Relaxed structures from a DFT study of CH3CH2CH3 adsorbed on Si-terminated CoSi2(111)

They can include metastable forms and reference structures, such as a clean host or a free molecule. Learned potentials proposed many of the starting structures, and made any amorphous part.

A slab (C3Co36H8Si72), relaxed in rev-vdW-DF2 with the first 54 atoms held:
119
Lattice="11.3475 0 0 -5.6737 9.8272 0 0 0 27.5" pbc="T T F"
Si 0 2.184 6
Si 3.783 2.184 6
Si 7.565 2.184 6
Si -1.891 5.46 6
Si 1.891 5.46 6
Si 5.674 5.46 6
Si -3.782 8.735 6
Si 0 8.735 6
Si 3.783 8.735 6
Co 1.891 1.092 6.772
Co 5.674 1.092 6.772
Co 9.456 1.092 6.772
Co 0 4.368 6.772
Co 3.783 4.368 6.772
Co 7.565 4.368 6.772
Co -1.891 7.643 6.772
Co 1.891 7.643 6.772
Co 5.674 7.643 6.772
Si 0 0 7.544
Si 3.783 0 7.544
Si 7.565 0 7.544
Si -1.891 3.276 7.544
Si 1.891 3.276 7.544
Si 5.674 3.276 7.544
Si -3.783 6.552 7.544
Si 0 6.552 7.544
Si 3.783 6.552 7.544
Si 1.891 1.092 9.088
Si 5.674 1.092 9.088
Si 9.456 1.092 9.088
Si 0 4.368 9.088
Si 3.783 4.368 9.088
Si 7.565 4.368 9.088
Si -1.891 7.643 9.088
Si 1.891 7.643 9.088
Si 5.674 7.643 9.088
Co 0 0 9.861
Co 3.783 0 9.861
Co 7.565 0 9.861
Co -1.891 3.276 9.861
Co 1.891 3.276 9.861
Co 5.674 3.276 9.861
Co -3.783 6.552 9.861
Co 0 6.552 9.861
Co 3.783 6.552 9.861
Si 0 2.184 10.633
Si 3.783 2.184 10.633
Si 7.565 2.184 10.633
Si -1.891 5.46 10.633
Si 1.891 5.46 10.633
Si 5.674 5.46 10.633
Si -3.782 8.735 10.633
Si 0 8.735 10.633
Si 3.783 8.735 10.633
Si -1.856 3.254 12.193
Si 1.927 3.255 12.193
Si 5.71 3.255 12.193
Si -3.747 6.529 12.193
Si 0.036 6.53 12.193
Si 3.818 6.53 12.194
Si -5.639 9.806 12.193
Si -1.855 9.806 12.193
Si 1.927 9.807 12.193
Co 0.031 2.165 12.937
Co 3.816 2.166 12.937
Co 7.598 2.165 12.938
Co -1.859 5.439 12.937
Co 1.924 5.44 12.939
Co 5.706 5.439 12.938
Co -3.751 8.715 12.936
Co 0.034 8.716 12.937
Co 3.814 8.716 12.938
Si 1.918 1.076 13.708
Si 5.701 1.076 13.713
Si 9.483 1.076 13.714
Si 0.027 4.351 13.715
Si 3.809 4.352 13.715
Si 7.592 4.351 13.715
Si -1.864 7.627 13.708
Si 1.919 7.627 13.715
Si 5.7 7.627 13.713
Si 0.027 2.167 15.255
Si 3.811 2.168 15.255
Si 7.594 2.167 15.256
Si -1.863 5.441 15.255
Si 1.919 5.442 15.258
Si 5.702 5.442 15.257
Si -3.756 8.717 15.255
Si 0.03 8.718 15.255
Si 3.81 8.718 15.256
Co 1.917 1.076 16.006
Co 5.702 1.076 16.016
Co 9.482 1.076 16.018
Co 0.027 4.351 16.018
Co 3.809 4.351 16.019
Co 7.592 4.351 16.018
Co -1.865 7.626 16.006
Co 1.918 7.627 16.019
Co 5.7 7.626 16.015
Si -1.87 3.263 16.699
Si 1.912 3.26 16.697
Si 5.695 3.262 16.699
Si -3.76 6.538 16.694
Si 0.019 6.539 16.696
Si 3.804 6.539 16.698
Si -5.652 9.814 16.694
Si -1.869 9.814 16.68
Si 1.912 9.814 16.699
H -3.704 8.745 18.915
H 3.176 1.015 19.665
H -1.295 8.528 19.66
H 1.439 1.095 20.029
H -2.225 7.059 20.026
C -3.421 8.891 19.974
C 2.37 0.558 20.265
C -2.129 8.13 20.262
H -4.247 8.46 20.565
H 2.607 0.738 21.326
H -1.845 8.219 21.322

A slab (C3Co36H8Si72), relaxed in rev-vdW-DF2 with the first 54 atoms held:
119
Lattice="11.3475 0 0 -5.6737 9.8272 0 0 0 27.5" pbc="T T F"
Si 0 2.184 6
Si 3.783 2.184 6
Si 7.565 2.184 6
Si -1.891 5.46 6
Si 1.891 5.46 6
Si 5.674 5.46 6
Si -3.782 8.735 6
Si 0 8.735 6
Si 3.783 8.735 6
Co 1.891 1.092 6.772
Co 5.674 1.092 6.772
Co 9.456 1.092 6.772
Co 0 4.368 6.772
Co 3.783 4.368 6.772
Co 7.565 4.368 6.772
Co -1.891 7.643 6.772
Co 1.891 7.643 6.772
Co 5.674 7.643 6.772
Si 0 0 7.544
Si 3.783 0 7.544
Si 7.565 0 7.544
Si -1.891 3.276 7.544
Si 1.891 3.276 7.544
Si 5.674 3.276 7.544
Si -3.783 6.552 7.544
Si 0 6.552 7.544
Si 3.783 6.552 7.544
Si 1.891 1.092 9.088
Si 5.674 1.092 9.088
Si 9.456 1.092 9.088
Si 0 4.368 9.088
Si 3.783 4.368 9.088
Si 7.565 4.368 9.088
Si -1.891 7.643 9.088
Si 1.891 7.643 9.088
Si 5.674 7.643 9.088
Co 0 0 9.861
Co 3.783 0 9.861
Co 7.565 0 9.861
Co -1.891 3.276 9.861
Co 1.891 3.276 9.861
Co 5.674 3.276 9.861
Co -3.783 6.552 9.861
Co 0 6.552 9.861
Co 3.783 6.552 9.861
Si 0 2.184 10.633
Si 3.783 2.184 10.633
Si 7.565 2.184 10.633
Si -1.891 5.46 10.633
Si 1.891 5.46 10.633
Si 5.674 5.46 10.633
Si -3.782 8.735 10.633
Si 0 8.735 10.633
Si 3.783 8.735 10.633
Si -1.855 3.255 12.193
Si 1.928 3.255 12.193
Si 5.709 3.255 12.193
Si -3.746 6.532 12.193
Si 0.038 6.532 12.193
Si 3.818 6.532 12.193
Si -5.638 9.806 12.193
Si -1.855 9.806 12.193
Si 1.927 9.805 12.193
Co 0.033 2.165 12.938
Co 3.815 2.164 12.938
Co 7.598 2.163 12.936
Co -1.856 5.442 12.936
Co 1.924 5.441 12.938
Co 5.705 5.442 12.936
Co -3.749 8.717 12.938
Co 0.033 8.717 12.939
Co 3.815 8.716 12.938
Si 1.919 1.076 13.715
Si 5.701 1.076 13.714
Si 9.484 1.076 13.714
Si 0.028 4.352 13.713
Si 3.81 4.352 13.713
Si 7.593 4.352 13.703
Si -1.863 7.628 13.714
Si 1.919 7.628 13.716
Si 5.702 7.628 13.713
Si 0.03 2.167 15.256
Si 3.811 2.167 15.256
Si 7.594 2.165 15.254
Si -1.86 5.444 15.255
Si 1.921 5.444 15.257
Si 5.701 5.444 15.254
Si -3.753 8.72 15.256
Si 0.03 8.719 15.257
Si 3.811 8.718 15.257
Co 1.919 1.076 16.018
Co 5.702 1.076 16.018
Co 9.484 1.076 16.017
Co 0.028 4.353 16.015
Co 3.81 4.353 16.016
Co 7.593 4.352 15.997
Co -1.863 7.628 16.017
Co 1.919 7.628 16.02
Co 5.701 7.628 16.016
Si -1.87 3.264 16.686
Si 1.913 3.264 16.698
Si 5.697 3.264 16.687
Si -3.76 6.537 16.688
Si 0.022 6.538 16.7
Si 3.805 6.539 16.7
Si -5.651 9.815 16.698
Si -1.869 9.815 16.698
Si 1.914 9.815 16.701
H 7.625 3.179 19.272
H -2.417 5.346 19.284
H 6.318 5.344 19.296
H -1.54 4.06 20.144
C 7.629 3.833 20.163
H 5.45 4.059 20.168
C -2.448 4.681 20.164
C 6.359 4.68 20.177
H 7.634 3.156 21.034
H -2.4 5.321 21.059
H 6.32 5.322 21.072

A slab (C3Co36H8Si72), relaxed in rev-vdW-DF2 with the first 54 atoms held:
119
Lattice="11.3475 0 0 -5.6737 9.8272 0 0 0 27.5" pbc="T T F"
Si 0 2.184 6
Si 3.783 2.184 6
Si 7.565 2.184 6
Si -1.891 5.46 6
Si 1.891 5.46 6
Si 5.674 5.46 6
Si -3.782 8.735 6
Si 0 8.735 6
Si 3.783 8.735 6
Co 1.891 1.092 6.772
Co 5.674 1.092 6.772
Co 9.456 1.092 6.772
Co 0 4.368 6.772
Co 3.783 4.368 6.772
Co 7.565 4.368 6.772
Co -1.891 7.643 6.772
Co 1.891 7.643 6.772
Co 5.674 7.643 6.772
Si 0 0 7.544
Si 3.783 0 7.544
Si 7.565 0 7.544
Si -1.891 3.276 7.544
Si 1.891 3.276 7.544
Si 5.674 3.276 7.544
Si -3.783 6.552 7.544
Si 0 6.552 7.544
Si 3.783 6.552 7.544
Si 1.891 1.092 9.088
Si 5.674 1.092 9.088
Si 9.456 1.092 9.088
Si 0 4.368 9.088
Si 3.783 4.368 9.088
Si 7.565 4.368 9.088
Si -1.891 7.643 9.088
Si 1.891 7.643 9.088
Si 5.674 7.643 9.088
Co 0 0 9.861
Co 3.783 0 9.861
Co 7.565 0 9.861
Co -1.891 3.276 9.861
Co 1.891 3.276 9.861
Co 5.674 3.276 9.861
Co -3.783 6.552 9.861
Co 0 6.552 9.861
Co 3.783 6.552 9.861
Si 0 2.184 10.633
Si 3.783 2.184 10.633
Si 7.565 2.184 10.633
Si -1.891 5.46 10.633
Si 1.891 5.46 10.633
Si 5.674 5.46 10.633
Si -3.782 8.735 10.633
Si 0 8.735 10.633
Si 3.783 8.735 10.633
Si -1.855 3.255 12.194
Si 1.927 3.253 12.193
Si 5.71 3.254 12.193
Si -3.745 6.531 12.193
Si 0.035 6.531 12.193
Si 3.819 6.531 12.193
Si -5.636 9.807 12.193
Si -1.856 9.806 12.193
Si 1.927 9.807 12.193
Co 0.033 2.165 12.939
Co 3.816 2.163 12.937
Co 7.598 2.165 12.939
Co -1.858 5.44 12.939
Co 1.923 5.44 12.936
Co 5.709 5.441 12.936
Co -3.749 8.717 12.938
Co 0.032 8.717 12.937
Co 3.817 8.718 12.936
Si 1.919 1.076 13.715
Si 5.702 1.076 13.715
Si 9.484 1.077 13.715
Si 0.027 4.351 13.715
Si 3.811 4.351 13.706
Si 7.593 4.351 13.715
Si -1.863 7.627 13.715
Si 1.919 7.628 13.706
Si 5.702 7.628 13.711
Si 0.03 2.167 15.258
Si 3.812 2.165 15.255
Si 7.594 2.167 15.258
Si -1.862 5.443 15.258
Si 1.918 5.441 15.254
Si 5.706 5.442 15.254
Si -3.752 8.719 15.256
Si 0.028 8.719 15.255
Si 3.812 8.722 15.254
Co 1.919 1.076 16.019
Co 5.702 1.076 16.018
Co 9.484 1.076 16.02
Co 0.028 4.352 16.019
Co 3.81 4.35 16.004
Co 7.593 4.352 16.02
Co -1.864 7.627 16.018
Co 1.918 7.628 16.004
Co 5.703 7.628 16.014
Si -1.869 3.263 16.699
Si 1.916 3.264 16.697
Si 5.694 3.264 16.697
Si -3.761 6.539 16.699
Si 0.024 6.54 16.698
Si 3.806 6.539 16.67
Si -5.652 9.813 16.7
Si -1.868 9.814 16.699
Si 1.914 9.812 16.697
H 2.278 5.668 19.072
H 4.776 5.646 19.511
H 3.442 7.883 19.492
H 3.993 4.164 20.103
C 2.686 5.919 20.07
H 1.762 7.904 20.07
C 4.049 5.254 20.243
C 2.747 7.438 20.224
H 1.972 5.5 20.799
H 4.459 5.448 21.247
H 3.104 7.718 21.228

A slab (C3Co36H8Si72), relaxed in rev-vdW-DF2 with the first 54 atoms held:
119
Lattice="11.3475 0 0 -5.6737 9.8272 0 0 0 27.5" pbc="T T F"
Si 0 2.184 6
Si 3.783 2.184 6
Si 7.565 2.184 6
Si -1.891 5.46 6
Si 1.891 5.46 6
Si 5.674 5.46 6
Si -3.782 8.735 6
Si 0 8.735 6
Si 3.783 8.735 6
Co 1.891 1.092 6.772
Co 5.674 1.092 6.772
Co 9.456 1.092 6.772
Co 0 4.368 6.772
Co 3.783 4.368 6.772
Co 7.565 4.368 6.772
Co -1.891 7.643 6.772
Co 1.891 7.643 6.772
Co 5.674 7.643 6.772
Si 0 0 7.544
Si 3.783 0 7.544
Si 7.565 0 7.544
Si -1.891 3.276 7.544
Si 1.891 3.276 7.544
Si 5.674 3.276 7.544
Si -3.783 6.552 7.544
Si 0 6.552 7.544
Si 3.783 6.552 7.544
Si 1.891 1.092 9.088
Si 5.674 1.092 9.088
Si 9.456 1.092 9.088
Si 0 4.368 9.088
Si 3.783 4.368 9.088
Si 7.565 4.368 9.088
Si -1.891 7.643 9.088
Si 1.891 7.643 9.088
Si 5.674 7.643 9.088
Co 0 0 9.861
Co 3.783 0 9.861
Co 7.565 0 9.861
Co -1.891 3.276 9.861
Co 1.891 3.276 9.861
Co 5.674 3.276 9.861
Co -3.783 6.552 9.861
Co 0 6.552 9.861
Co 3.783 6.552 9.861
Si 0 2.184 10.633
Si 3.783 2.184 10.633
Si 7.565 2.184 10.633
Si -1.891 5.46 10.633
Si 1.891 5.46 10.633
Si 5.674 5.46 10.633
Si -3.782 8.735 10.633
Si 0 8.735 10.633
Si 3.783 8.735 10.633
Si -1.854 3.256 12.193
Si 1.926 3.255 12.193
Si 5.71 3.256 12.193
Si -3.746 6.53 12.193
Si 0.036 6.529 12.193
Si 3.818 6.53 12.193
Si -5.638 9.806 12.193
Si -1.856 9.806 12.193
Si 1.928 9.806 12.193
Co 0.033 2.165 12.939
Co 3.814 2.166 12.936
Co 7.6 2.166 12.936
Co -1.858 5.44 12.939
Co 1.924 5.44 12.938
Co 5.707 5.441 12.938
Co -3.75 8.716 12.938
Co 0.033 8.714 12.936
Co 3.816 8.716 12.938
Si 1.918 1.076 13.714
Si 5.702 1.076 13.703
Si 9.484 1.076 13.714
Si 0.028 4.351 13.716
Si 3.81 4.352 13.713
Si 7.593 4.352 13.714
Si -1.864 7.627 13.714
Si 1.919 7.627 13.713
Si 5.701 7.627 13.715
Si 0.029 2.168 15.257
Si 3.809 2.168 15.254
Si 7.596 2.168 15.254
Si -1.862 5.442 15.257
Si 1.919 5.442 15.257
Si 5.703 5.444 15.256
Si -3.754 8.718 15.256
Si 0.029 8.716 15.255
Si 3.812 8.718 15.256
Co 1.918 1.076 16.017
Co 5.701 1.076 15.998
Co 9.484 1.076 16.017
Co 0.027 4.352 16.02
Co 3.809 4.352 16.015
Co 7.593 4.352 16.018
Co -1.864 7.627 16.017
Co 1.919 7.627 16.015
Co 5.701 7.627 16.019
Si -1.87 3.262 16.701
Si 1.914 3.263 16.7
Si 5.696 3.262 16.687
Si -3.761 6.539 16.698
Si 0.022 6.539 16.7
Si 3.804 6.538 16.698
Si -5.652 9.814 16.698
Si -1.868 9.815 16.689
Si 1.913 9.815 16.686
H 6.764 1.639 19.269
H 4.237 1.718 19.303
H -0.16 9.267 19.295
C 6.2 1.319 20.164
C 4.84 2.012 20.18
H 4.937 3.108 20.165
H 1.394 9.135 20.15
C 0.408 9.623 20.172
H 6.796 1.649 21.031
H 4.265 1.736 21.078
H -0.123 9.272 21.071

A slab (C3Co36H8Si72), relaxed in rev-vdW-DF2 with the first 54 atoms held:
119
Lattice="11.3475 0 0 -5.6737 9.8272 0 0 0 27.5" pbc="T T F"
Si 0 2.184 6
Si 3.783 2.184 6
Si 7.565 2.184 6
Si -1.891 5.46 6
Si 1.891 5.46 6
Si 5.674 5.46 6
Si -3.782 8.735 6
Si 0 8.735 6
Si 3.783 8.735 6
Co 1.891 1.092 6.772
Co 5.674 1.092 6.772
Co 9.456 1.092 6.772
Co 0 4.368 6.772
Co 3.783 4.368 6.772
Co 7.565 4.368 6.772
Co -1.891 7.643 6.772
Co 1.891 7.643 6.772
Co 5.674 7.643 6.772
Si 0 0 7.544
Si 3.783 0 7.544
Si 7.565 0 7.544
Si -1.891 3.276 7.544
Si 1.891 3.276 7.544
Si 5.674 3.276 7.544
Si -3.783 6.552 7.544
Si 0 6.552 7.544
Si 3.783 6.552 7.544
Si 1.891 1.092 9.088
Si 5.674 1.092 9.088
Si 9.456 1.092 9.088
Si 0 4.368 9.088
Si 3.783 4.368 9.088
Si 7.565 4.368 9.088
Si -1.891 7.643 9.088
Si 1.891 7.643 9.088
Si 5.674 7.643 9.088
Co 0 0 9.861
Co 3.783 0 9.861
Co 7.565 0 9.861
Co -1.891 3.276 9.861
Co 1.891 3.276 9.861
Co 5.674 3.276 9.861
Co -3.783 6.552 9.861
Co 0 6.552 9.861
Co 3.783 6.552 9.861
Si 0 2.184 10.633
Si 3.783 2.184 10.633
Si 7.565 2.184 10.633
Si -1.891 5.46 10.633
Si 1.891 5.46 10.633
Si 5.674 5.46 10.633
Si -3.782 8.735 10.633
Si 0 8.735 10.633
Si 3.783 8.735 10.633
Si -1.856 3.256 12.193
Si 1.927 3.256 12.193
Si 5.711 3.256 12.193
Si -3.746 6.529 12.193
Si 0.036 6.531 12.193
Si 3.819 6.53 12.193
Si -5.638 9.806 12.193
Si -1.855 9.806 12.193
Si 1.927 9.807 12.193
Co 0.031 2.166 12.936
Co 3.817 2.166 12.936
Co 7.598 2.165 12.939
Co -1.858 5.44 12.939
Co 1.924 5.441 12.938
Co 5.707 5.44 12.938
Co -3.75 8.714 12.936
Co 0.033 8.716 12.938
Co 3.815 8.716 12.938
Si 1.919 1.076 13.703
Si 5.702 1.076 13.714
Si 9.483 1.076 13.714
Si 0.028 4.352 13.714
Si 3.81 4.352 13.713
Si 7.593 4.351 13.716
Si -1.863 7.627 13.714
Si 1.919 7.627 13.715
Si 5.701 7.627 13.713
Si 0.027 2.168 15.254
Si 3.814 2.168 15.255
Si 7.594 2.168 15.257
Si -1.863 5.442 15.257
Si 1.92 5.444 15.256
Si 5.704 5.442 15.257
Si -3.753 8.716 15.255
Si 0.029 8.718 15.257
Si 3.811 8.718 15.256
Co 1.919 1.076 15.997
Co 5.702 1.076 16.017
Co 9.483 1.077 16.017
Co 0.027 4.352 16.017
Co 3.811 4.352 16.016
Co 7.593 4.352 16.02
Co -1.864 7.627 16.017
Co 1.919 7.628 16.018
Co 5.701 7.627 16.016
Si -1.868 3.262 16.701
Si 1.914 3.262 16.686
Si 5.695 3.263 16.7
Si -3.761 6.539 16.7
Si 0.022 6.539 16.698
Si 3.805 6.539 16.698
Si -5.651 9.815 16.686
Si -1.871 9.815 16.689
Si 1.913 9.814 16.698
H 0.874 1.672 19.254
H 3.403 1.72 19.304
H -3.576 9.285 19.299
H -5.138 9.177 20.144
C 1.429 1.349 20.154
C 2.798 2.025 20.176
H 2.715 3.123 20.155
C -4.146 9.653 20.17
H 0.832 1.692 21.016
H 3.363 1.747 21.08
H -3.625 9.299 21.074
